Relaxed point defects in HfB2O5 (P21/c)

Each is one defect in a periodic cell, named by the atoms that it adds and removes. Nearby atoms may have rearranged, and its site needn't be the most stable one. Unless it was free, the lattice is the bulk crystal's, which may come from another functional.

One interstitial Cl atom (B32ClHf16O80, charge -1), loosely relaxed in r2SCAN:
129
Lattice="8.7692 -6.9064 0.0033 -8.7692 -6.9064 -0.0033 0.1157 -6.9064 -8.9691" pbc="T T T"
Cl -0.024 -19.976 -8.654
O -3.255 -11.021 -8.688
O 1.127 -11.008 -8.679
O 1.295 -17.814 -8.589
O -2.724 -15.377 -8.457
O 1.652 -15.307 -8.467
O 5.994 -15.329 -8.472
O 5.312 -11.047 -8.54
O 1.664 -8.392 -8.459
B -2.209 -11.934 -8.286
B 2.18 -11.927 -8.286
B 6.451 -11.865 -8.295
B -6.453 -11.87 -8.213
O -2.848 -13.09 -7.624
O 1.532 -13.067 -7.618
O 5.995 -13.09 -7.569
B -2.254 -14.421 -7.464
B 2.141 -14.38 -7.469
Hf 0.122 -16.461 -7.401
O -5.125 -14.579 -7.359
B 6.498 -14.463 -7.42
O -0.833 -14.43 -7.351
Hf -4.27 -9.555 -7.422
Hf 0.095 -9.604 -7.404
Hf 4.469 -9.599 -7.383
B 2.239 -7.549 -7.427
O -1.36 -18.16 -7.309
O 3.555 -14.392 -7.337
O -6.788 -13.037 -7.268
O -1.248 -11.404 -7.26
O 3.119 -11.423 -7.224
O -5.514 -11.285 -7.236
O -0.904 -7.767 -7.156
O -2.958 -14.887 -6.193
O 1.424 -14.859 -6.191
O -3.013 -8.014 -6.168
O 1.408 -8.04 -6.206
Hf -4.377 -13.022 -6.054
O -7.737 -10.952 -6.088
O -3.373 -10.97 -6.099
O 0.998 -10.994 -6.07
Hf 0.091 -6.166 -6.059
Hf 0.066 -13.032 -6.018
Hf 4.473 -13.02 -5.982
B -1.971 -10.966 -5.967
B 2.412 -10.973 -5.956
O 5.373 -10.97 -6.008
B 6.796 -10.926 -5.974
B -6.321 -10.895 -5.94
O -1.352 -16.533 -5.758
O 3.005 -9.657 -5.779
O -5.736 -9.578 -5.796
O -1.365 -9.678 -5.742
B -2.004 -15.378 -5.156
B 2.349 -8.51 -5.153
B 2.386 -15.353 -5.138
B -1.997 -8.509 -5.128
O -1.479 -11.942 -5.016
O 2.932 -11.898 -4.963
O 7.331 -11.92 -5.027
O -5.824 -11.831 -4.955
O -0.943 -14.467 -4.781
O 3.384 -7.557 -4.805
O 3.443 -14.445 -4.735
O -0.946 -7.581 -4.734
O -3.374 -13.142 -4.264
O 1.073 -13.132 -4.241
O -3.292 -6.243 -4.201
O 1.068 -6.223 -4.231
O -7.183 -8.798 -3.967
O 1.563 -8.823 -3.955
O 5.958 -8.792 -3.961
B -2.302 -12.246 -3.852
O -2.785 -8.808 -3.927
B 2.123 -12.236 -3.79
B -2.234 -5.325 -3.823
B 2.112 -5.304 -3.805
O -2.929 -11.086 -3.208
O 5.886 -11.079 -3.157
O 1.482 -11.101 -3.1
O 1.476 -4.155 -3.122
Hf 0.023 -14.575 -2.976
B -2.283 -9.803 -2.966
B 2.058 -9.78 -2.958
B 6.46 -9.752 -2.98
B -6.679 -9.743 -2.966
Hf 4.365 -7.698 -3.008
O 3.482 -9.746 -2.872
O 7.878 -9.718 -2.857
Hf -4.315 -7.677 -2.949
Hf 0.04 -7.671 -2.944
O -1.36 -12.784 -2.822
O 3.148 -12.721 -2.766
O -0.877 -9.789 -2.83
O -5.262 -9.735 -2.849
O -1.281 -5.823 -2.773
O 3.052 -5.835 -2.783
O 1.056 -13.254 -1.806
O -2.987 -9.359 -1.673
O -7.396 -9.271 -1.701
O 1.362 -9.314 -1.688
O 5.744 -9.321 -1.705
O 5.216 -6.361 -1.711
B -2.149 -13.187 -1.604
O -3.414 -6.268 -1.614
O 0.937 -6.26 -1.616
Hf -4.302 -11.144 -1.504
Hf 4.42 -11.12 -1.528
B -6.338 -6.324 -1.528
B -2.002 -6.294 -1.499
B 2.358 -6.29 -1.508
Hf 0.027 -4.2 -1.521
Hf 0.043 -11.165 -1.407
O -1.433 -7.633 -1.364
O 2.927 -7.627 -1.384
O 7.256 -7.587 -1.387
O -5.742 -7.632 -1.341
O -1.98 -11.959 -0.777
B -6.416 -8.771 -0.668
B -2.032 -8.794 -0.66
B 2.329 -8.767 -0.674
B 6.69 -8.753 -0.683
O -5.888 -5.371 -0.484
O -1.505 -5.357 -0.498
O 2.868 -5.368 -0.497
O -5.396 -9.696 -0.271
O -0.928 -9.656 -0.265
O 3.416 -9.65 -0.289
O -0.994 -2.729 -0.28

One interstitial Cl atom (B32ClHf16O80, charge +1), loosely relaxed in r2SCAN:
129
Lattice="8.7692 -6.9064 0.0033 -8.7692 -6.9064 -0.0033 0.1157 -6.9064 -8.9691" pbc="T T T"
Cl -4.407 -13.826 -8.804
O 1.072 -17.898 -8.658
O -3.275 -11.095 -8.654
O 5.503 -11.055 -8.684
O 1.119 -11.023 -8.683
O 6.031 -15.37 -8.451
O 1.631 -15.343 -8.483
O 1.629 -8.415 -8.519
O -2.579 -15.483 -8.331
B 6.579 -11.958 -8.285
B -6.636 -11.887 -8.34
B 2.179 -11.931 -8.3
B -2.143 -11.917 -8.23
O -7.238 -13.072 -7.689
O 1.555 -13.079 -7.616
O 5.934 -13.098 -7.616
B 2.132 -14.415 -7.48
B 6.523 -14.42 -7.461
B 2.04 -7.482 -7.509
Hf 0.098 -16.51 -7.424
B -2.133 -14.469 -7.362
O 3.554 -14.441 -7.363
O -2.568 -13.066 -7.358
Hf 4.542 -9.678 -7.434
Hf -4.287 -9.59 -7.443
Hf 0.088 -9.577 -7.445
O -0.731 -14.508 -7.298
O -5.22 -14.423 -7.319
O -5.632 -11.427 -7.304
O 3.161 -11.415 -7.283
O -0.828 -7.528 -7.343
O 7.527 -11.433 -7.234
O -1.2 -11.315 -7.25
O -2.961 -14.919 -6.16
O 1.424 -14.893 -6.209
O -2.972 -7.972 -6.192
O 1.441 -7.944 -6.233
O -7.756 -11.009 -6.1
O -3.355 -10.957 -6.072
O 1.026 -10.956 -6.12
O 5.401 -11.012 -6.088
Hf 4.458 -13.057 -6.031
Hf 0.087 -13.034 -6.006
B -6.34 -10.979 -6.013
B 6.822 -10.975 -5.954
B -1.928 -10.913 -5.952
B 2.437 -10.939 -6.015
Hf 0.061 -6.118 -6.007
Hf -4.213 -12.979 -5.922
O -5.757 -9.652 -5.858
O 3.039 -9.611 -5.868
O -1.359 -16.568 -5.782
O -1.35 -9.599 -5.792
B 2.359 -15.415 -5.19
B 2.411 -8.464 -5.18
B -2.007 -15.421 -5.126
B -2.007 -8.464 -5.148
O -5.824 -11.908 -5.009
O -1.43 -11.866 -4.969
O 2.934 -11.885 -5.032
O 7.3 -11.919 -4.953
O -0.96 -14.481 -4.755
O 3.423 -14.499 -4.797
O 3.474 -7.562 -4.783
O -0.954 -7.549 -4.755
O -3.29 -13.122 -4.172
O 1.073 -13.141 -4.234
O 1.071 -6.251 -4.217
O -3.351 -6.244 -4.188
O -7.211 -8.847 -4.01
O -2.821 -8.803 -3.968
O 1.591 -8.791 -4.012
B 2.121 -12.201 -3.859
O 5.953 -8.828 -3.947
B -2.224 -12.201 -3.78
B -2.291 -5.345 -3.783
B 2.127 -5.34 -3.824
O 1.474 -11.054 -3.203
O 1.475 -4.205 -3.174
O -2.886 -11.063 -3.122
O 5.848 -11.099 -3.111
Hf 0.034 -14.595 -2.977
B -6.712 -9.796 -3.022
B 6.452 -9.774 -2.962
B -2.31 -9.733 -2.966
B 2.071 -9.743 -3.016
Hf -4.405 -7.705 -3.023
Hf 0.046 -7.677 -2.955
O -5.288 -9.76 -2.9
O 7.863 -9.761 -2.86
O -0.893 -9.703 -2.873
O 3.491 -9.712 -2.881
Hf 4.427 -7.669 -2.932
O -1.295 -12.727 -2.765
O 3.077 -12.704 -2.835
O 3.094 -5.839 -2.785
O -1.342 -5.864 -2.733
O 0.864 -13.141 -1.689
O -3.025 -9.287 -1.678
O 1.365 -9.29 -1.735
O 5.73 -9.302 -1.692
O 1.325 -2.473 -1.727
B 2.268 -13.153 -1.634
Hf 0.03 -11.118 -1.555
O -6.025 -7.644 -1.613
O -3.476 -6.301 -1.574
O 0.95 -6.279 -1.629
O 5.34 -6.275 -1.609
B -2.008 -13.21 -1.495
Hf -4.365 -11.128 -1.546
Hf 4.369 -11.073 -1.536
B -1.995 -6.325 -1.451
B 2.369 -6.296 -1.511
Hf 0.024 -4.235 -1.534
O 2.956 -7.62 -1.356
O 7.336 -7.639 -1.361
O -1.424 -7.638 -1.299
B -6.493 -8.795 -0.753
O 2.689 -12.111 -0.679
B -2.014 -8.819 -0.651
B 2.317 -8.765 -0.687
B 6.712 -8.785 -0.677
O -1.504 -12.284 -0.491
O -1.506 -5.388 -0.456
O 2.863 -5.348 -0.521
O -0.955 -9.722 -0.321
O 3.396 -9.662 -0.289
O -5.375 -9.63 -0.315
O -0.997 -2.787 -0.298

One interstitial Cl atom (B32ClHf16O80, charge +3), loosely relaxed in r2SCAN:
129
Lattice="8.7692 -6.9064 0.0033 -8.7692 -6.9064 -0.0033 0.1157 -6.9064 -8.9691" pbc="T T T"
O 1.122 -17.935 -8.69
O -3.269 -11.098 -8.675
O 5.48 -11.057 -8.704
O 1.072 -10.997 -8.651
O -2.744 -15.383 -8.458
O 1.607 -8.441 -8.488
O 1.614 -15.392 -8.432
B -6.594 -11.953 -8.298
B -2.179 -11.984 -8.275
B 2.129 -11.882 -8.311
B 6.577 -11.9 -8.341
O -2.622 -8.649 -8.326
O 5.876 -13.194 -7.765
O 1.53 -13.089 -7.705
O -7.227 -13.091 -7.624
O -2.821 -13.122 -7.606
B -2.241 -14.446 -7.462
B 2.043 -14.396 -7.485
B 2.118 -7.516 -7.491
Hf 0.059 -16.529 -7.433
O -5.229 -14.458 -7.375
O 3.569 -14.424 -7.394
Hf -4.238 -9.745 -7.39
Hf 0.09 -9.605 -7.425
Hf 4.47 -9.582 -7.439
B -2.194 -7.628 -7.401
O -0.822 -14.476 -7.338
O -5.618 -11.451 -7.259
O 7.477 -11.505 -7.253
O 3.131 -11.446 -7.282
O -0.817 -7.515 -7.324
O -1.236 -11.453 -7.228
O -2.977 -14.91 -6.195
O 1.46 -14.819 -6.201
O 1.398 -7.998 -6.216
O -2.954 -7.934 -6.157
Hf -4.314 -13.07 -6.055
O -7.767 -10.989 -6.117
O -3.368 -11.049 -6.071
O 1.003 -11.009 -6.094
O 5.375 -11.042 -6.088
Hf 0.054 -13.045 -6.004
B -6.353 -10.968 -5.992
B -1.941 -10.989 -5.957
B 2.413 -10.974 -5.998
B 6.792 -11.002 -5.967
Hf 0.094 -6.143 -6.009
O -1.392 -16.583 -5.854
Hf 4.471 -12.988 -5.875
O 3.001 -9.655 -5.853
O -5.754 -9.632 -5.864
O -1.389 -9.651 -5.819
B -1.997 -15.419 -5.18
B 2.397 -15.384 -5.172
B 2.345 -8.513 -5.199
B -2.002 -8.499 -5.132
O -5.844 -11.907 -5.004
O 2.921 -11.897 -4.978
O 7.311 -11.919 -4.97
O -1.453 -11.92 -4.949
O -0.939 -14.515 -4.777
O 3.463 -14.481 -4.777
O -0.944 -7.592 -4.756
O 3.427 -7.606 -4.821
O -3.344 -13.169 -4.196
O 1.053 -13.132 -4.185
O -3.311 -6.233 -4.151
O 1.054 -6.246 -4.213
O 5.967 -8.85 -3.986
O -7.196 -8.823 -4.019
O -2.81 -8.839 -3.966
O 1.576 -8.825 -3.99
B -2.279 -12.265 -3.795
B 2.114 -12.229 -3.786
B -2.229 -5.327 -3.768
B 2.112 -5.341 -3.839
O -2.898 -11.112 -3.107
O 1.51 -11.067 -3.104
O 5.883 -11.092 -3.11
Hf 4.428 -7.756 -3.104
O 1.503 -4.188 -3.148
Hf 0.058 -14.61 -2.961
B -6.711 -9.757 -3.012
B -2.3 -9.775 -2.979
B 6.472 -9.774 -2.961
B 2.095 -9.741 -2.991
Hf 0.015 -7.694 -2.964
O -0.885 -9.755 -2.856
O -5.284 -9.699 -2.897
O 3.511 -9.696 -2.869
O 7.882 -9.739 -2.866
Hf -4.34 -7.677 -2.918
O -1.346 -12.825 -2.76
O 3.093 -12.74 -2.77
O 3.058 -5.917 -2.812
O -1.282 -5.843 -2.751
O -3.034 -9.292 -1.711
O 5.749 -9.304 -1.68
O 1.416 -9.225 -1.706
O 1.353 -2.39 -1.737
O 0.938 -13.177 -1.627
Hf -4.4 -10.994 -1.572
O -3.425 -6.288 -1.596
O 0.932 -6.326 -1.641
O 5.303 -6.327 -1.586
B 2.301 -6.179 -1.571
B -1.939 -13.259 -1.478
Hf 4.421 -11.165 -1.522
Hf 0.036 -11.133 -1.529
B -6.412 -6.301 -1.507
B -2.002 -6.322 -1.476
Hf 0.016 -4.226 -1.54
O -5.833 -7.624 -1.367
O -1.425 -7.653 -1.344
O 7.35 -7.658 -1.268
O 3.03 -7.526 -1.154
B -6.473 -8.763 -0.694
B -2.059 -8.792 -0.672
B 2.284 -8.887 -0.594
B 6.749 -8.858 -0.65
O 2.731 -5.171 -0.646
O -1.514 -12.27 -0.525
O -5.907 -5.366 -0.51
O -1.491 -5.397 -0.48
O -1.008 -9.721 -0.282
O 3.395 -9.695 -0.25
O -5.382 -9.644 -0.29
O -0.962 -2.838 -0.312
Cl 4.356 -6.938 -0.015

One interstitial Cl atom (B32ClHf16O80, atomic moments summing to 0.9 μB), loosely relaxed in r2SCAN:
129
Lattice="8.7692 -6.9064 0.0033 -8.7692 -6.9064 -0.0033 0.1157 -6.9064 -8.9691" pbc="T T T"
O 1.157 -17.998 -8.65
O -3.258 -11.012 -8.688
O 1.121 -11.025 -8.68
O 5.386 -11.053 -8.634
O -2.723 -15.382 -8.456
O 5.972 -15.321 -8.487
O 1.654 -15.367 -8.447
Cl 8.756 -13.394 -8.431
O 1.707 -8.457 -8.425
B -2.215 -11.931 -8.291
B 2.178 -11.945 -8.286
B 6.503 -11.876 -8.311
B -6.454 -11.895 -8.228
O -2.852 -13.089 -7.635
O 1.53 -13.088 -7.632
O 5.987 -13.087 -7.583
B -2.255 -14.418 -7.464
B 2.132 -14.402 -7.461
Hf 0.089 -16.484 -7.422
B 6.428 -14.457 -7.428
O -0.831 -14.433 -7.351
Hf 0.117 -9.651 -7.405
Hf -4.292 -9.557 -7.426
Hf 4.486 -9.625 -7.412
B 2.273 -7.579 -7.412
O -1.325 -18.194 -7.308
O -5.095 -14.623 -7.345
O 3.548 -14.404 -7.337
O -6.7 -13.049 -7.273
O -1.247 -11.413 -7.259
O -5.573 -11.217 -7.264
O 3.129 -11.432 -7.235
O -0.951 -7.778 -7.139
O -2.947 -14.872 -6.189
O 1.415 -14.855 -6.184
O -3.031 -8.005 -6.174
O 1.416 -8.033 -6.2
Hf -4.378 -13.038 -6.06
O -7.75 -10.957 -6.096
O -3.384 -10.975 -6.108
O 1.006 -11.011 -6.076
Hf 0.067 -13.044 -6.013
Hf 4.459 -13.021 -5.983
B -1.98 -10.965 -5.977
B 2.425 -10.974 -5.958
O 5.384 -10.985 -6.044
B 6.804 -10.935 -5.982
Hf 0.117 -6.148 -5.978
B -6.331 -10.881 -5.948
O -1.358 -16.532 -5.783
O -1.376 -9.663 -5.764
O 3.013 -9.663 -5.782
O -5.744 -9.572 -5.769
B -2.004 -15.374 -5.159
B 2.374 -15.347 -5.132
B -2.01 -8.503 -5.129
B 2.365 -8.509 -5.149
O -1.482 -11.93 -5.016
O 2.932 -11.908 -4.969
O 7.333 -11.911 -5.017
O -5.824 -11.832 -4.969
O -0.937 -14.47 -4.769
O 3.402 -7.56 -4.789
O 3.429 -14.432 -4.732
O -0.951 -7.573 -4.732
O -3.372 -13.132 -4.251
O 1.064 -13.13 -4.205
O -3.3 -6.231 -4.202
O 1.09 -6.221 -4.199
O -7.203 -8.781 -3.961
O -2.814 -8.802 -3.95
O 1.568 -8.806 -3.958
O 5.959 -8.788 -3.967
B -2.302 -12.234 -3.85
B 2.123 -12.229 -3.793
B -2.241 -5.316 -3.818
B 2.135 -5.288 -3.8
O -2.924 -11.076 -3.184
O 5.887 -11.069 -3.155
O 1.487 -11.073 -3.14
O 1.479 -4.149 -3.126
Hf 0.025 -14.558 -2.965
B -2.313 -9.772 -2.979
B 2.077 -9.756 -2.977
B -6.7 -9.728 -2.972
B 6.463 -9.741 -2.986
Hf 4.396 -7.673 -2.983
O -5.282 -9.708 -2.865
O -0.893 -9.741 -2.87
O 3.492 -9.727 -2.877
O 7.88 -9.708 -2.859
Hf -4.335 -7.658 -2.946
Hf 0.041 -7.666 -2.936
O -1.339 -12.753 -2.824
O 3.11 -12.712 -2.753
O -1.282 -5.816 -2.774
O 3.075 -5.813 -2.771
O 0.99 -13.146 -1.689
O -3.006 -9.329 -1.693
O 1.36 -9.303 -1.699
O 5.746 -9.3 -1.711
O 5.265 -6.296 -1.674
O 1.358 -2.363 -1.691
B -2.097 -13.164 -1.583
O -3.422 -6.261 -1.621
O 0.942 -6.256 -1.614
Hf -4.37 -11.122 -1.549
Hf 0.022 -11.094 -1.54
Hf 4.426 -11.107 -1.531
B -6.366 -6.284 -1.498
B -2.01 -6.287 -1.502
B 2.359 -6.289 -1.499
Hf 0.013 -4.193 -1.529
O -1.436 -7.62 -1.362
O 2.932 -7.62 -1.37
O 7.278 -7.584 -1.387
O -5.796 -7.615 -1.345
O -1.743 -12.048 -0.694
B -6.418 -8.778 -0.671
B -2.044 -8.782 -0.672
B 2.332 -8.774 -0.677
B 6.688 -8.752 -0.684
O -5.85 -5.366 -0.472
O 2.865 -5.365 -0.495
O -1.512 -5.347 -0.504
O -5.378 -9.701 -0.303
O -0.943 -9.651 -0.293
O 3.404 -9.664 -0.306
O -0.997 -2.725 -0.268

One interstitial Cl atom (B32ClHf16O80, charge +2, atomic moments summing to 0.9 μB), loosely relaxed in r2SCAN:
129
Lattice="8.7692 -6.9064 0.0033 -8.7692 -6.9064 -0.0033 0.1157 -6.9064 -8.9691" pbc="T T T"
Cl -4.272 -13.813 -8.962
O 1.077 -17.895 -8.658
O -3.281 -11.067 -8.69
O 5.506 -11.065 -8.683
O 1.123 -11.016 -8.685
O 6.029 -15.37 -8.452
O 1.619 -15.338 -8.485
O 1.627 -8.442 -8.481
O -2.593 -15.506 -8.324
B 6.584 -11.963 -8.279
B -6.638 -11.886 -8.326
B -2.165 -11.896 -8.285
B 2.177 -11.935 -8.297
O -7.238 -13.074 -7.691
O 1.552 -13.078 -7.615
O 5.942 -13.104 -7.609
B 2.129 -14.411 -7.487
B 6.528 -14.426 -7.46
O -2.73 -13.102 -7.535
B 2.063 -7.476 -7.509
Hf 0.095 -16.5 -7.422
B -2.158 -14.487 -7.374
O -5.183 -14.408 -7.395
O 3.549 -14.443 -7.368
Hf 4.539 -9.7 -7.413
Hf -4.287 -9.577 -7.44
Hf 0.079 -9.592 -7.439
O -0.768 -14.448 -7.302
O -5.634 -11.429 -7.296
O -1.24 -11.394 -7.252
O 3.154 -11.424 -7.27
O -0.823 -7.543 -7.343
O 7.529 -11.432 -7.23
O -2.951 -14.877 -6.155
O 1.416 -14.887 -6.21
O -2.969 -7.977 -6.191
O 1.467 -7.921 -6.224
O -7.76 -11.002 -6.1
O -3.373 -10.984 -6.081
O 1.019 -10.964 -6.11
O 5.401 -11.02 -6.077
Hf 0.101 -13.027 -6
Hf 4.462 -13.049 -6.04
B -6.347 -10.969 -6.008
B 6.824 -10.973 -5.952
B -1.951 -10.944 -5.96
B 2.431 -10.946 -5.999
Hf 0.055 -6.123 -6.008
Hf -4.257 -12.977 -5.902
O -5.761 -9.647 -5.857
O 3.033 -9.614 -5.867
O -1.366 -16.558 -5.798
O -1.364 -9.629 -5.818
B 2.353 -15.411 -5.195
B -1.998 -8.481 -5.162
B 2.41 -8.464 -5.181
B -2.001 -15.409 -5.129
O -5.839 -11.9 -4.999
O -1.45 -11.893 -4.978
O 2.931 -11.89 -5.014
O 7.305 -11.915 -4.95
O -0.952 -14.48 -4.753
O 3.423 -14.495 -4.81
O -0.943 -7.571 -4.764
O 3.47 -7.558 -4.787
O -3.303 -13.126 -4.16
O 1.071 -13.142 -4.22
O -3.351 -6.25 -4.186
O 1.063 -6.238 -4.208
O -7.2 -8.822 -3.997
O -2.812 -8.815 -3.976
O 1.585 -8.799 -4.018
O 5.957 -8.825 -3.955
B -2.233 -12.21 -3.776
B 2.12 -12.213 -3.844
B -2.29 -5.344 -3.791
B 2.117 -5.328 -3.81
O 1.486 -11.064 -3.174
O 1.483 -4.18 -3.153
O -2.889 -11.068 -3.119
O 5.855 -11.1 -3.104
Hf -4.386 -7.735 -3.072
Hf 0.014 -14.593 -2.973
B -6.699 -9.771 -3.015
B 6.457 -9.769 -2.97
B -2.303 -9.746 -2.968
B 2.065 -9.742 -3.017
Hf 0.059 -7.687 -2.963
O 7.87 -9.751 -2.859
O -5.277 -9.731 -2.893
O -0.891 -9.713 -2.875
O 3.488 -9.695 -2.891
Hf 4.429 -7.667 -2.927
O -1.297 -12.733 -2.762
O 3.07 -12.746 -2.818
O 3.088 -5.832 -2.781
O -1.347 -5.887 -2.748
O 0.887 -13.175 -1.671
O -3.017 -9.287 -1.68
O 1.361 -9.283 -1.739
O 5.735 -9.291 -1.699
O 1.358 -2.414 -1.72
B 2.277 -13.135 -1.599
Hf 0.021 -11.12 -1.552
Hf 4.353 -11.019 -1.557
O -3.468 -6.306 -1.58
O 0.942 -6.267 -1.63
O 5.339 -6.272 -1.6
B -2.009 -13.21 -1.484
Hf -4.358 -11.139 -1.534
B -1.951 -6.332 -1.464
B 2.36 -6.29 -1.508
Hf 0.035 -4.22 -1.532
O -5.92 -7.613 -1.441
O 2.946 -7.612 -1.359
O 7.337 -7.637 -1.354
O -1.414 -7.641 -1.286
O 2.711 -12.114 -0.651
B -6.485 -8.819 -0.691
B -2.012 -8.829 -0.65
B 2.306 -8.753 -0.69
B 6.711 -8.78 -0.672
O -1.498 -12.285 -0.486
O -1.509 -5.367 -0.491
O 2.859 -5.345 -0.517
O -0.958 -9.727 -0.314
O 3.383 -9.651 -0.285
O -5.37 -9.648 -0.286
O -1.003 -2.792 -0.289
